Relaxed structures: amorphous SiO2/HfO2 with an oxide layer of 75% Zr and 25% Te

Each slab has the added oxide between SiO2 below and HfO2 above. Learned potentials melted, quenched and relaxed it. DFT then relaxed only its middle, for up to 12 steps.

A slab (Hf24O112Si24Te2Zr6), relaxed in r2SCAN:
168
Lattice="10.5 0 0 0 10.5 0 0 0 30" pbc="T T F"
O 6.931 1.698 5.495
O 6.355 4.455 5.724
O 7.755 9.486 5.719
O 8.863 3.273 5.844
O 6.727 7.056 5.994
Si 7.271 3.165 6.139
O 9.401 7.14 6.082
Si 6.895 0.259 6.296
O 0.881 2.665 6.332
O 5.298 10.439 6.298
O 4.234 6.1 6.409
Si 8.002 7.991 6.38
Si 5.842 5.8 6.54
O 1.516 6.285 6.547
O 3.029 1.208 6.916
O 3.01 3.944 6.939
Si 10.006 3.238 6.981
Si 2.876 5.554 7.132
Si 10.464 6.344 7.088
Si 2.219 2.569 7.251
O 10.113 4.796 7.427
Si 4.367 0.51 7.502
O 7.133 3.147 7.751
O 7.339 0.576 7.855
O 8.03 8.326 7.965
O 6.109 5.636 8.127
O 9.803 2.257 8.299
O 5.075 1.674 8.404
O 10.271 7.116 8.512
O 4.183 9.731 8.464
Si 6.678 1.872 8.622
O 2.779 5.827 8.732
O 1.797 2.549 8.83
Si 8.895 7.682 9.17
O 5.976 7.951 9.371
Si 0.45 1.865 9.456
Si 6.449 6.411 9.477
Si 4.692 8.844 9.709
O 0.657 0.296 9.788
O 8.037 6.419 9.758
Si 2.462 6.695 10.094
O 7.026 2.113 10.161
O 3.66 7.779 10.287
O 9.124 8.732 10.344
O 1.227 7.647 10.49
O 5.708 5.632 10.666
O 0.154 2.552 10.941
O 5.099 9.901 10.873
O 2.572 5.427 11.127
Zr 0.315 9.349 11.176
Si 6.966 2.399 11.741
Si 9.87 1.95 12.228
O 5.975 3.586 12.215
Si 5.821 5.21 12.204
O 9.795 0.371 12.281
O 8.434 2.706 12.285
Si 5.75 10.073 12.316
O 6.325 1.087 12.449
Si 2.844 5.475 12.698
O 6.859 8.995 12.68
O 4.444 5.654 12.939
O 7.09 5.9 12.93
O 1.627 9.43 12.871
O 9.845 7.745 12.958
O 1.957 6.731 13.23
O 4.507 10.207 13.428
O 2.341 4.181 13.54
Zr 7.854 7.567 13.588
O 10.473 2.391 13.797
Si 0.502 7.048 13.848
Te 4.158 1.597 13.872
O 10.41 5.637 14.422
Zr 2.379 9.37 14.589
O 2.728 0.955 14.867
O 6.234 7.694 14.99
O 3.637 7.86 14.975
Si 9.786 1.56 15.081
Zr 1.083 4.102 15.08
O 8.217 1.573 15.203
O 5.409 1.732 15.192
O 0.828 7.922 15.225
O 0.214 0.333 15.583
O 4.852 5.418 15.62
Si 4.855 7.029 15.554
O 8.595 7.609 15.551
O 10.229 2.8 16.232
O 2.632 3.796 16.427
Hf 6.726 1.255 16.674
O 0.563 5.194 16.811
Zr 10.069 7.004 16.755
O 7.825 10.1 16.788
Hf 7.025 8.369 16.86
O 2.59 9.633 16.982
O 5.33 9.929 16.973
O 5.11 7.39 17.172
Hf 4.434 4.509 17.328
Hf 0.927 0.134 17.485
O 7.856 3.052 17.55
O 5.409 2.801 17.642
Si 9.398 2.743 17.668
O 10.401 8.793 17.734
O 7.869 6.946 17.992
O 9.672 1.212 18.138
Te 4.097 9.127 18.147
O 1.843 1.844 18.203
O 2.937 5.858 18.162
Hf 1.613 4.056 18.261
O 6.783 1.098 18.8
O 10.297 6.567 18.834
O 10.119 3.599 18.854
O 5.727 5.044 18.884
O 3.396 3.683 19.167
O 4.069 0.151 19.308
O 6.464 8.755 19.282
Hf 6.615 3.181 19.366
O 0.873 10.195 19.577
Hf 6.776 6.599 19.712
Hf 10.272 8.454 19.735
Hf 3.22 1.828 19.89
O 7.921 4.759 20.033
Zr 2.974 6.264 20.088
Hf 10.137 1.22 20.171
O 1.353 4.929 20.195
Hf 9.825 5.342 20.285
O 8.887 9.961 20.265
Hf 6.971 10.417 20.259
O 8.329 2.105 20.609
O 5.128 2.354 20.607
O 4.848 7.066 20.556
O 8.653 7.253 20.634
O 1.495 7.626 20.589
O 1.367 2.158 20.703
O 10.191 0.873 22.248
O 3.188 6.128 22.249
O 6.694 6.13 22.246
O 10.197 6.123 22.247
O 3.193 0.879 22.251
O 6.696 0.879 22.251
O 3.194 3.404 22.44
O 6.693 3.405 22.437
O 10.193 3.399 22.443
O 3.194 8.654 22.44
O 6.693 8.656 22.438
O 10.195 8.65 22.44
Hf 1.444 2.285 22.732
Hf 4.943 2.288 22.732
Hf 8.442 2.286 22.733
Hf 1.443 7.534 22.733
Hf 4.942 7.54 22.73
Hf 8.442 7.537 22.728
Hf 3.193 4.872 23.831
Hf 6.693 4.872 23.828
Hf 10.194 4.871 23.831
Hf 3.194 10.121 23.833
Hf 6.694 10.122 23.831
Hf 10.193 10.119 23.831
O 1.441 0.911 24.203
O 4.944 0.913 24.203
O 8.444 0.913 24.207
O 1.441 6.161 24.208
O 4.942 6.163 24.199
O 8.443 6.164 24.199
O 1.445 3.72 24.258
O 4.944 3.723 24.257
O 8.44 3.723 24.258
O 1.444 8.97 24.259
O 4.944 8.971 24.259
O 8.442 8.971 24.255

A slab (Hf24O112Si24Te2Zr6), relaxed in r2SCAN:
168
Lattice="10.5 0 0 0 10.5 0 0 0 29" pbc="T T F"
O 0.493 5.216 5.05
O 2.573 7.153 5.237
O 10.473 7.84 5.492
O 10.097 2.412 5.653
Si 1.056 6.641 5.675
O 5.292 7.533 5.757
O 3.752 9.564 5.79
O 7.954 8.522 5.903
Si 0.107 3.94 6.042
O 7.368 5.939 6.117
Si 3.743 7.962 6.09
O 5.491 1.182 6.256
Si 6.806 7.455 6.373
Si 9.496 8.738 6.445
O 10.063 10.273 6.38
O 2.925 1.389 6.528
Si 4.159 0.345 6.682
O 1.523 3.655 6.746
O 8.011 1.134 6.789
Si 9.605 1.288 6.761
O 6.892 3.44 6.91
O 9.396 4.462 6.979
Si 7.82 4.749 7.143
Si 6.64 1.864 7.187
O 1.114 6.364 7.267
Si 2.595 2.684 7.419
O 3.906 3.559 7.738
O 3.295 7.754 7.654
O 6.683 7.696 7.984
O 9.544 8.254 8.006
O 5.128 5.672 8.206
O 4.412 10.347 8.218
O 10.08 1.79 8.255
Si 2.109 6.927 8.399
O 7.615 5.301 8.661
O 6.284 1.548 8.752
O 2.072 2.208 8.855
Si 4.027 4.717 8.859
Si 6.416 6.373 8.869
O 2.715 5.625 9.142
Si 5.231 0.519 9.428
Si 0.76 1.458 9.367
O 1.215 7.854 9.399
Si 10.13 8.265 9.53
O 1.643 0.14 9.904
O 9.818 9.729 10.212
O 4.415 4.093 10.346
O 6.16 6.815 10.347
O 5.895 9.841 10.338
O 4.102 1.189 10.415
O 9.42 7.17 10.501
O 10.393 1.805 10.673
Si 2.841 0.294 10.985
Si 9.576 0.494 11.225
O 3.503 9.33 11.315
O 8.034 0.798 11.388
Si 5.097 9.417 11.701
O 6.375 3.094 11.883
Si 5.018 3.957 11.876
Si 6.194 6.659 11.933
Si 9.153 7.036 12.11
O 2.303 0.951 12.373
O 5.222 5.487 12.385
O 7.69 6.355 12.413
O 5.619 8.084 12.426
O 10.226 0.458 12.735
O 5.263 0.088 12.797
Zr 6.773 1.329 12.796
O 9.104 8.506 12.751
O 10.216 6.114 12.901
O 4.202 3.332 13.187
Si 1.168 0.811 13.518
O 7.85 0.26 14.168
Te 3.224 8.306 14.428
Zr 9.58 9.534 14.396
O 1.161 9.929 14.373
O 0.954 2.046 14.51
O 6.183 2.197 14.721
Si 4.786 3.19 14.721
O 1.768 7.207 14.68
Zr 0.03 6.134 14.857
O 4.554 7.029 14.856
O 9.391 4.224 15.102
O 5.599 4.514 15.279
O 9.592 7.797 15.501
O 3.74 2.514 15.725
Zr 7.502 3.81 15.785
O 1.335 4.878 15.753
O 6.625 8.829 15.942
Hf 7.032 0.28 16.101
Zr 0.521 3.231 16.093
O 3.391 9.103 16.113
Zr 6.094 6.974 16.157
O 9.061 10.148 16.267
O 8.233 2.02 16.4
O 7.702 5.705 16.382
O 5.398 0.768 17.343
Hf 3.725 1.956 17.707
O 4.842 6.851 17.721
Hf 9.286 8.707 17.663
O 1.765 2.989 17.779
O 0.755 9.367 17.785
O 9.754 3.713 17.91
O 10.021 6.799 17.863
O 4.561 3.776 18.045
Hf 2.956 8.968 18.024
O 7.204 3.746 18.058
O 7.667 0.09 18.222
O 7.47 7.362 18.206
Te 3.327 5.453 18.293
O 2.611 0.393 18.355
Hf 8.405 2.021 18.416
O 2.232 7.126 18.38
Hf 8.531 5.495 18.468
O 4.705 9.039 19.122
O 10.039 1.598 19.373
Hf 5.957 0.135 19.481
Hf 0.705 3.489 19.54
Hf 0.918 0.086 19.591
O 4.741 1.851 19.61
Hf 5.777 3.666 19.643
Hf 0.561 7.176 19.633
Hf 5.954 7.328 19.583
O 9.826 8.803 19.672
O 4.565 5.563 19.803
O 2.011 5.11 19.873
O 9.95 5.359 19.914
O 7.207 2.015 20.046
O 7.133 5.447 20.023
O 1.981 8.889 20.122
O 1.854 1.928 20.19
O 6.973 8.957 20.197
O 0.755 0.148 21.733
O 6.005 0.151 21.738
O 0.756 3.65 21.73
O 6.005 3.655 21.74
O 0.753 7.149 21.73
O 6.004 7.151 21.74
O 3.284 0.148 21.937
O 8.534 0.147 21.924
O 3.286 3.646 21.934
O 8.535 3.648 21.925
O 3.285 7.149 21.935
O 8.531 7.146 21.932
Hf 2.172 1.897 22.219
Hf 7.42 1.897 22.215
Hf 2.172 5.398 22.215
Hf 7.417 5.395 22.223
Hf 2.171 8.897 22.218
Hf 7.419 8.898 22.217
Hf 4.759 0.148 23.325
Hf 10.005 0.145 23.316
Hf 4.757 3.647 23.326
Hf 10.008 3.645 23.314
Hf 4.757 7.148 23.327
Hf 10.008 7.144 23.316
O 0.803 1.9 23.69
O 6.055 1.901 23.692
O 8.861 1.895 23.738
O 0.803 5.395 23.687
O 3.611 5.398 23.746
O 6.054 5.398 23.701
O 8.862 5.393 23.744
O 0.804 8.894 23.69
O 3.613 8.898 23.75
O 6.056 8.9 23.696
O 8.863 8.899 23.739
O 3.612 1.898 23.751

A slab (Hf24O112Si24Te2Zr6), relaxed in r2SCAN:
168
Lattice="10.5 0 0 0 10.5 0 0 0 29" pbc="T T F"
O 1.396 0.926 5.106
O 4.021 1.155 5.147
O 2.792 8.955 5.152
O 6.609 2.054 5.301
O 0.823 3.657 5.411
Si 2.76 0.124 5.566
O 9.337 1.757 5.553
O 4.261 6.503 5.603
O 4.731 3.863 5.676
Si 0.438 2.083 5.796
Si 5.057 2.26 5.833
O 1.676 6.366 6
Si 2.963 7.455 5.983
O 9.622 5.495 6.212
Si 7.914 2.068 6.306
Si 0.707 5.04 6.349
Si 5.08 5.308 6.401
O 6.716 5.609 6.413
O 8.079 3.522 7.01
Si 8.201 5.135 6.982
O 2.84 0.066 7.185
O 0.707 1.94 7.378
O 5.08 1.998 7.446
O 7.493 1.018 7.497
O 3.342 8.028 7.46
O 5.368 9.921 7.76
O 1.086 4.467 7.862
O 4.499 5.243 7.93
Si 3.788 9.513 7.953
Si 6.01 0.874 8.175
O 8.447 5.785 8.439
Si 0.792 3.009 8.581
O 9.825 2.747 9.295
Si 4.193 5.981 9.303
O 5.096 7.334 9.297
O 2.622 6.316 9.604
O 3.689 9.494 9.579
O 6.109 1.008 9.745
O 1.906 2.64 9.698
Si 8.553 6.457 9.967
O 6.547 3.616 10.073
O 9.293 0.129 10.168
O 8.858 8.054 10.303
Si 4.629 8.439 10.385
Si 9.465 1.726 10.521
O 4.658 5.167 10.624
O 7.178 6.098 10.741
Si 6.58 2.151 10.755
O 9.764 5.715 10.779
O 1.496 8.45 10.845
Si 6.185 4.87 11.044
Si 2.328 7.085 11.005
O 5.918 9.029 11.078
Si 1.719 2.069 11.229
Si 9.104 9.405 11.244
O 8.09 2.047 11.273
O 2.164 0.513 11.354
O 3.773 7.637 11.532
O 0.139 1.982 11.575
O 5.584 2.043 12.003
O 1.553 6.111 12.045
Si 1.527 9.655 11.973
Si 10.439 5.797 12.241
O 10.405 9.621 12.249
O 2.394 3.086 12.266
O 7.921 9.573 12.377
O 6.275 4.468 12.623
Si 6.386 9.08 12.619
O 10.383 4.446 13.074
O 9.831 6.981 13.225
Si 5.839 3.017 13.278
O 6.48 7.568 13.339
O 2.343 9.329 13.341
O 5.295 9.851 13.485
Zr 1.567 3.831 13.901
O 4.419 3.132 14.037
O 7.044 2.386 14.166
O 0.727 2.189 14.395
Te 0.398 7.726 14.672
O 1.372 6.067 14.876
Zr 3.773 9.683 14.86
O 4.53 6.193 15.02
Te 6.253 6.926 15.104
O 2.704 0.727 15.523
O 5.376 0.693 15.763
Zr 4.063 2.28 15.795
Zr 7.249 1.516 15.918
O 5.594 8.498 15.916
O 8.979 0.054 15.98
Zr 0.134 1.207 15.951
O 2.508 3.899 15.972
O 9.575 7.641 16.019
O 2.638 8.309 15.96
O 9.233 2.657 16.307
O 5.825 3.207 16.348
Zr 2.936 6.084 16.333
O 1.439 6.743 17.599
Hf 9.02 8.823 17.646
O 0.865 1.844 17.727
O 7.373 7.504 17.747
O 4.049 7.33 17.828
O 0.492 9.683 17.815
O 3.917 2.253 17.934
O 3.866 4.815 17.944
O 7.315 10.029 17.875
O 7.371 2.152 17.975
O 7.481 4.713 18.049
O 3.959 9.898 18.004
O 0.424 4.429 18.092
Hf 2.302 8.619 18.142
Hf 9.125 3.462 18.177
Hf 5.697 8.681 18.175
Hf 2.192 3.405 18.337
Hf 5.733 3.457 18.337
O 9.464 7.3 19.071
Hf 0.491 0.676 19.436
Hf 0.565 6.06 19.395
Hf 7.595 6.209 19.392
Hf 3.95 0.826 19.49
Hf 7.47 0.78 19.496
O 9.325 1.987 19.531
Hf 4.011 6.152 19.534
O 5.68 1.976 19.747
O 5.775 7.29 19.681
O 2.205 1.997 19.799
O 2.273 7.342 19.795
O 9.192 9.971 19.792
O 2.264 4.737 19.92
O 5.681 4.785 19.918
O 9.223 4.857 19.929
O 2.192 9.969 19.865
O 5.736 9.961 19.903
O 0.478 0.638 21.577
O 3.988 0.638 21.579
O 7.478 0.638 21.58
O 0.483 5.889 21.577
O 3.986 5.886 21.578
O 7.48 5.888 21.578
O 0.483 3.358 21.766
O 3.985 3.357 21.768
O 7.487 3.358 21.77
O 0.478 8.609 21.781
O 3.982 8.608 21.778
O 7.477 8.607 21.779
Hf 2.234 4.472 22.055
Hf 5.735 4.474 22.055
Hf 9.234 4.472 22.057
Hf 2.23 9.72 22.062
Hf 5.73 9.725 22.067
Hf 9.227 9.721 22.064
Hf 0.481 1.885 23.16
Hf 3.982 1.886 23.162
Hf 7.482 1.887 23.164
Hf 0.479 7.131 23.167
Hf 3.981 7.133 23.167
Hf 7.477 7.132 23.168
O 2.231 0.586 23.534
O 5.731 0.59 23.543
O 9.228 0.587 23.536
O 2.23 5.833 23.533
O 5.731 5.835 23.537
O 9.231 5.835 23.535
O 2.231 3.028 23.58
O 5.733 3.032 23.581
O 9.235 3.03 23.586
O 2.23 8.275 23.589
O 5.728 8.279 23.596
O 9.226 8.276 23.591

A slab (Hf24O112Si24Te2Zr6), relaxed in r2SCAN:
168
Lattice="10.5 0 0 0 10.5 0 0 0 29" pbc="T T F"
O 1.267 0.123 5.066
O 2.345 2.781 5.238
O 0.49 7.967 5.171
O 6.557 0.323 5.261
O 9.202 10.196 5.307
O 3.813 0.568 5.378
O 9.549 5.747 5.559
Si 0.176 9.542 5.639
Si 2.338 1.19 5.696
O 1.743 5.409 5.724
O 5.148 8.707 5.667
O 7.135 4.186 5.885
Si 5.132 10.328 5.924
O 4.388 4.452 5.952
Si 0.481 6.482 5.957
O 7.004 6.656 5.98
Si 2.765 4.144 6.094
Si 7.849 10.387 6.192
Si 8.097 5.47 6.26
Si 6.256 7.944 6.599
Si 5.749 4.013 6.775
O 7.51 8.94 6.863
O 1.971 1.234 7.279
O 5.652 2.505 7.329
O 0.181 9.492 7.253
O 5.297 0.058 7.549
O 7.8 0.941 7.453
O 0.517 6.892 7.531
O 2.685 3.723 7.664
O 8.501 5.274 7.835
O 5.387 7.601 7.929
Si 6.307 1.23 8.101
O 5.978 4.854 8.165
Si 0.326 8.301 8.321
Si 2.272 2.344 8.409
Si 7.359 5.163 8.98
O 1.595 8.832 9.179
O 3.386 1.658 9.39
O 9.657 7.957 9.412
O 1.126 2.87 9.459
Si 5.567 7.302 9.506
O 6.386 1.385 9.678
O 7.001 6.556 9.696
O 4.244 6.456 9.862
O 7.841 4.139 10.133
O 5.698 8.535 10.554
O 2.39 4.904 10.734
Si 1.702 8.963 10.787
Si 3.237 1.21 10.945
Si 1.513 3.549 10.905
Si 3.204 6.27 11.072
Si 9.622 7.884 11.052
O 2.602 10.241 11.161
Si 6.257 1.257 11.287
O 2.276 7.558 11.282
O 0.224 9.032 11.479
O 8.178 8.229 11.607
O 4.675 1.251 11.669
O 2.274 2.303 11.675
Si 7.397 4.03 11.702
O 10.066 6.465 11.718
O 0.246 3.922 11.797
Si 6.68 8.807 11.839
O 6.924 10.412 11.806
O 6.072 4.921 11.876
O 7.043 2.476 11.997
O 3.972 6.307 12.489
Si 10.036 5.116 12.645
O 8.499 4.587 12.743
O 3.896 3.835 12.889
Si 4.895 5.079 12.972
O 6.153 8.259 13.235
O 0.24 5.267 14.099
Zr 3.209 2.682 14.313
Te 8.941 9.947 14.306
O 1.59 1.569 14.444
O 5.465 5.246 14.448
O 6.888 10.428 14.564
Te 2.384 8.281 14.936
O 4.906 2.12 15.021
O 4.198 7.919 15.12
O 0.216 9.638 15.097
O 8.307 8.459 15.238
Hf 6.183 8.509 15.254
O 8.961 0.831 15.645
O 2.647 3.777 15.889
Zr 0.678 0.922 16.03
Zr 6.415 1.281 15.955
Hf 0.89 4.9 15.998
O 2.532 9.881 15.989
O 7.36 3.256 16.051
O 1.966 6.817 16.125
O 10.472 3.076 16.239
Zr 6.199 4.923 16.234
O 6.875 6.762 16.349
O 5.37 10.062 16.453
O 9.867 5.301 17.334
Hf 8.904 3.151 17.523
O 4.682 4.87 17.637
O 4.677 1.668 17.724
Hf 3.726 10.146 17.728
O 2.077 1.408 17.752
O 9.964 1.196 17.892
O 7.376 1.398 17.928
O 4.578 8.224 17.864
O 1.947 4.946 18.006
O 9.777 8.56 17.965
Hf 3.265 3.192 18.138
O 7.444 4.854 18.065
Zr 8.439 6.867 18.093
O 7.271 8.629 18.08
O 2.178 8.552 18.212
Zr 3.202 6.777 18.285
Hf 8.595 10.195 18.478
O 9.95 3.324 19.295
Hf 0.768 1.388 19.505
Hf 5.925 1.544 19.488
Hf 5.959 4.877 19.524
Hf 0.528 5.007 19.504
Hf 5.824 8.411 19.489
Hf 0.658 8.515 19.512
O 4.782 10.231 19.483
O 4.638 3.267 19.644
O 9.912 6.665 19.6
O 4.687 6.574 19.699
O 1.999 3.127 19.856
O 1.947 6.687 19.949
O 7.23 6.734 19.854
O 9.957 10.218 19.922
O 7.139 3.17 20.011
O 1.955 10.302 19.98
O 7.239 10.295 20.006
O 0.817 1.466 21.616
O 6.063 1.471 21.621
O 0.808 4.97 21.62
O 6.06 4.965 21.606
O 0.81 8.46 21.622
O 6.063 8.461 21.615
O 3.341 1.464 21.815
O 8.589 1.468 21.809
O 3.334 4.965 21.808
O 8.588 4.968 21.819
O 3.338 8.463 21.809
O 8.589 8.469 21.822
Hf 2.224 3.215 22.099
Hf 7.473 3.218 22.1
Hf 2.22 6.715 22.103
Hf 7.475 6.717 22.1
Hf 2.226 10.214 22.101
Hf 7.476 10.218 22.105
Hf 4.809 1.465 23.204
Hf 10.06 1.467 23.198
Hf 4.811 4.964 23.191
Hf 10.058 4.966 23.207
Hf 4.809 8.462 23.197
Hf 10.061 8.466 23.209
O 0.853 3.218 23.571
O 3.662 3.216 23.625
O 6.103 3.221 23.572
O 8.912 3.215 23.628
O 0.852 6.717 23.581
O 3.662 6.715 23.624
O 6.102 6.711 23.567
O 8.911 6.718 23.634
O 0.854 10.217 23.572
O 3.663 10.213 23.628
O 6.102 10.214 23.573
O 8.914 10.223 23.633

A slab (Hf24O112Si24Te2Zr6), relaxed in r2SCAN:
168
Lattice="10.5 0 0 0 10.5 0 0 0 30" pbc="T T F"
O 7.506 3.908 5.426
O 5.923 6.235 5.616
O 10.264 2.8 5.704
Si 8.931 3.667 6.213
Si 6.281 4.722 6.188
O 3.517 6.931 6.245
O 1.143 0.468 6.334
O 2.437 2.69 6.34
O 4.933 3.802 6.26
O 5.306 8.948 6.258
O 9.44 5.187 6.522
Si 5.055 7.336 6.482
O 4.754 1.205 6.552
Si 0.943 2.064 6.619
O 1.452 8.335 6.74
Si 3.985 2.627 6.889
O 1.377 5.684 7.065
Si 2.263 7.018 7.248
Si 4.836 10.209 7.217
Si 1.723 9.815 7.319
O 8.547 2.899 7.595
O 3.308 9.922 7.644
O 6.855 5.044 7.677
Si 10.419 5.594 7.744
O 5.298 7.05 8.069
O 0.447 2.175 8.189
O 3.798 2.827 8.493
O 10.167 6.987 8.52
O 5.816 10.239 8.522
Si 6.586 6.3 8.661
O 7.691 7.498 8.726
O 1.031 9.946 8.741
Si 9.658 3 8.774
O 2.628 7.058 8.829
O 10.247 4.505 8.926
Si 9.082 7.569 9.555
Si 5.169 10.195 10.037
O 9.055 2.233 10.056
Si 3.616 2.525 10.078
O 9.588 8.999 10.097
O 6.606 5.685 10.185
Si 3.007 7.762 10.231
O 4.1 8.965 10.178
Si 0.615 9.533 10.225
O 4.449 1.134 10.368
O 2.051 2.305 10.501
O 1.616 8.391 10.808
O 4.076 3.865 10.894
O 8.96 6.638 10.859
O 6.419 9.904 11.025
O 3.485 6.52 11.113
O 0.654 0.231 11.298
Si 7.803 5.616 11.324
O 8.483 4.194 11.51
Si 8.858 2.651 11.625
Si 1.227 1.685 11.758
Si 3.659 5.108 11.873
O 10.367 2.463 12.246
O 7.631 1.911 12.406
Si 6.643 9.308 12.524
O 5.687 8.01 12.627
O 2.32 4.766 12.73
O 7.317 6.013 12.787
O 8.21 8.954 12.872
O 2.286 1.543 12.96
O 4.825 5.422 12.962
O 4.913 2.087 13.187
Si 5.915 6.563 13.359
Si 6.442 1.565 13.515
O 6.24 10.451 13.564
Te 9.889 9.193 13.782
Si 3.524 1.784 14.001
O 9.795 0.299 14.712
Zr 2.265 4.84 14.716
O 6.021 6.843 14.906
O 6.857 2.021 14.972
O 3.128 3.041 14.981
O 3.16 6.589 15.01
O 3.538 0.574 15.067
O 9.725 8.019 15.189
O 0.587 5.282 15.562
Te 2.875 8.245 15.841
O 1.043 2.334 16.592
O 8.166 6.117 16.593
Zr 10.046 1.013 16.696
Hf 10.04 6.582 16.674
Hf 2.832 1.392 16.82
Zr 6.209 6.474 16.828
Zr 6.785 1.482 16.893
O 4.906 4.981 16.859
O 4.462 8.24 16.886
O 8.133 10.345 16.941
O 1.53 7.599 17.012
O 1.345 10.295 16.951
O 4.8 2.121 17.099
O 8.536 2.503 17.075
O 9.843 8.043 18.319
O 6.535 7.966 18.398
O 3.338 0.173 18.491
O 2.864 2.711 18.546
Zr 4.717 3.86 18.484
O 10.131 5.352 18.47
O 6.59 2.751 18.643
O 6.691 5.252 18.632
O 6.348 0.09 18.662
O 9.981 0.111 18.673
O 2.922 5.261 18.701
Hf 1.173 9.119 18.747
Hf 8.186 9.322 18.791
O 10.138 2.814 18.89
Hf 8.334 3.784 18.876
Hf 4.771 9.124 18.949
O 2.978 8.242 19.026
Zr 1.31 3.937 19.086
Hf 3.077 1.285 20.214
Hf 6.535 6.479 20.213
Hf 3.024 6.568 20.206
Hf 9.914 6.57 20.172
Hf 10.09 1.348 20.291
Hf 6.453 1.359 20.271
O 4.735 2.415 20.325
O 1.077 7.625 20.274
O 8.233 7.686 20.292
O 8.258 2.4 20.416
O 4.888 7.652 20.363
O 1.307 10.358 20.505
O 1.378 2.426 20.567
O 4.795 5.14 20.567
O 8.36 5.077 20.603
O 8.227 10.36 20.576
O 1.222 5.14 20.685
O 4.751 10.347 20.68
O 3.026 0.983 22.315
O 6.526 0.987 22.315
O 10.027 0.982 22.316
O 3.025 6.231 22.299
O 6.522 6.235 22.298
O 10.028 6.231 22.302
O 3.026 3.701 22.499
O 6.527 3.706 22.502
O 10.029 3.701 22.497
O 3.025 8.956 22.506
O 6.527 8.96 22.509
O 10.025 8.956 22.506
Hf 1.278 4.818 22.781
Hf 4.775 4.817 22.78
Hf 8.279 4.817 22.778
Hf 1.276 10.07 22.797
Hf 4.776 10.07 22.797
Hf 8.277 10.071 22.799
Hf 3.026 2.233 23.897
Hf 6.527 2.235 23.896
Hf 10.028 2.235 23.896
Hf 3.025 7.477 23.888
Hf 6.525 7.478 23.888
Hf 10.025 7.479 23.889
O 1.279 0.936 24.273
O 4.777 0.936 24.272
O 8.277 0.938 24.274
O 1.276 3.38 24.315
O 4.775 3.378 24.313
O 8.279 3.38 24.311
O 1.279 6.182 24.257
O 4.774 6.18 24.256
O 8.274 6.183 24.252
O 1.274 8.623 24.319
O 4.774 8.622 24.317
O 8.276 8.623 24.321
